Relaxed structures: P4/nmm ZrS(001) on Fm-3m TiC(100)

4 cells of ZrS(001) on 5 of TiC(100), with [010] along [01-3]; the film is strained by −4.8% and −4.8% in the plane and +6.3% along its normal. The learned potential PET-MAD placed the film on the substrate, for up to three pairs of terminations. DFT then relaxed up to 6 Å on each side of the interface, with the rest of the substrate held and the rest of the film rigid, and the same atoms of each slab alone.

The interface (30 C, 24 S, 30 Ti and 24 Zr atoms), relaxed in r2SCAN+rVV10:
108
Lattice="3.0589 6.1178 0 -6.1178 3.0589 0 0 0 43.2" pbc="T T F"
C -0.001 0 7.022
C -3.06 3.059 7.022
C -0.001 3.059 7.022
C -3.06 6.118 7.022
C -0.001 6.118 7.022
Ti -1.531 1.53 7.123
Ti -4.59 4.589 7.123
Ti -1.531 4.589 7.123
Ti 1.528 4.589 7.123
Ti -1.531 7.648 7.123
Ti -0.001 0.002 9.212
C -1.531 1.529 9.196
Ti -3.06 3.061 9.212
Ti -0.001 3.061 9.212
C -4.59 4.588 9.196
C -1.531 4.588 9.196
C 1.528 4.588 9.196
Ti -3.06 6.12 9.212
Ti -0.001 6.12 9.212
C -1.531 7.647 9.196
C -3.059 3.058 11.349
C 0 3.058 11.349
C -3.059 6.117 11.349
C 0 6.117 11.349
C 3.059 6.117 11.349
Ti -1.531 1.532 11.357
Ti -4.589 4.591 11.357
Ti -1.531 4.591 11.357
Ti 1.528 4.591 11.357
Ti -1.53 7.65 11.357
Ti -0.002 0.001 13.501
C -1.531 1.533 13.525
Ti -3.06 3.059 13.501
Ti -0.001 3.061 13.501
C -4.589 4.589 13.534
C -1.53 4.586 13.525
C 1.532 4.59 13.525
Ti -3.059 6.119 13.501
Ti -0.001 6.119 13.497
C -1.533 7.647 13.525
Ti -1.521 1.533 15.64
Ti -4.589 4.589 15.635
Ti -1.54 4.586 15.64
Ti 1.532 4.579 15.64
Ti -1.534 7.657 15.64
C 0.007 0.013 15.701
C -3.072 3.067 15.701
C 0.012 3.051 15.701
C -3.068 6.106 15.701
C -0.001 6.118 15.669
Ti -0.001 6.118 17.685
C -1.563 1.548 17.835
Ti -3.039 3.013 17.766
Ti -0.022 3.106 17.767
C -1.498 4.571 17.835
C 1.547 4.622 17.835
Ti -3.014 6.139 17.767
Ti 3.012 6.097 17.767
C -1.549 7.615 17.835
C -4.59 4.588 18.089
Zr -4.591 4.587 20.224
S -0.791 0.734 20.703
S -3.801 2.269 20.705
S 0.732 3.845 20.701
S -2.274 5.378 20.703
Zr -1.533 3.056 21.41
Zr -3.064 7.644 21.41
Zr -0.004 6.116 21.458
Zr -0.726 0.772 23.433
Zr -3.837 2.334 23.434
Zr 0.771 3.778 23.433
Zr -2.34 5.341 23.433
S -1.533 3.056 24.131
S -3.063 7.645 24.131
S -0.004 6.115 24.215
S -4.592 4.586 24.409
S -0.767 0.762 26.475
S -3.826 2.292 26.475
S 0.762 3.821 26.475
S -2.297 5.351 26.475
Zr -1.532 3.057 27.27
Zr -4.591 4.587 27.27
Zr -0.003 6.116 27.27
Zr -3.062 7.646 27.27
Zr -0.768 0.761 29.273
Zr -3.827 2.29 29.273
Zr 0.761 3.82 29.273
Zr -2.298 5.349 29.273
S -1.532 3.054 30.072
S -4.591 4.584 30.072
S -0.003 6.113 30.072
S -3.062 7.643 30.072
S -0.769 0.759 32.47
S -3.828 2.288 32.47
S 0.76 3.818 32.47
S -2.298 5.347 32.47
Zr -1.533 3.053 33.32
Zr -4.592 4.583 33.32
Zr -0.004 6.112 33.32
Zr -3.063 7.642 33.32
Zr -0.772 0.759 35.217
Zr -3.831 2.288 35.217
Zr 0.758 3.818 35.217
Zr -2.301 5.347 35.217
S -1.537 3.053 36.068
S -4.596 4.582 36.068
S -0.007 6.112 36.068
S -3.066 7.641 36.068

The strained slab of P4/nmm ZrS(001) alone (24 S and 24 Zr atoms), relaxed in r2SCAN+rVV10:
48
Lattice="3.0589 6.1178 0 -6.1178 3.0589 0 0 0 28.8" pbc="T T F"
S -0.784 0.767 6.71
S -3.843 2.297 6.71
S 0.746 3.826 6.71
S -2.313 5.356 6.71
Zr -1.549 3.062 7.634
Zr -4.608 4.591 7.634
Zr -0.019 6.121 7.634
Zr -3.078 7.65 7.634
Zr -0.766 0.759 9.626
Zr -3.825 2.289 9.626
Zr 0.763 3.818 9.626
Zr -2.295 5.348 9.626
S -1.53 3.054 10.465
S -4.589 4.583 10.465
S -0.001 6.112 10.465
S -3.06 7.642 10.465
S -0.766 0.76 12.601
S -3.825 2.289 12.601
S 0.763 3.819 12.601
S -2.296 5.348 12.601
Zr -1.531 3.055 13.397
Zr -4.59 4.584 13.397
Zr -0.001 6.114 13.397
Zr -3.06 7.643 13.397
Zr -0.767 0.758 15.399
Zr -3.826 2.288 15.399
Zr 0.763 3.817 15.399
Zr -2.296 5.347 15.399
S -1.531 3.052 16.199
S -4.59 4.581 16.199
S -0.002 6.111 16.199
S -3.061 7.64 16.199
S -0.768 0.756 18.597
S -3.827 2.286 18.597
S 0.762 3.815 18.597
S -2.297 5.345 18.597
Zr -1.532 3.051 19.447
Zr -4.591 4.58 19.447
Zr -0.003 6.11 19.447
Zr -3.062 7.639 19.447
Zr -0.771 0.756 21.343
Zr -3.83 2.286 21.343
Zr 0.759 3.815 21.343
Zr -2.3 5.345 21.343
S -1.536 3.05 22.195
S -4.594 4.58 22.195
S -0.006 6.109 22.195
S -3.065 7.639 22.195
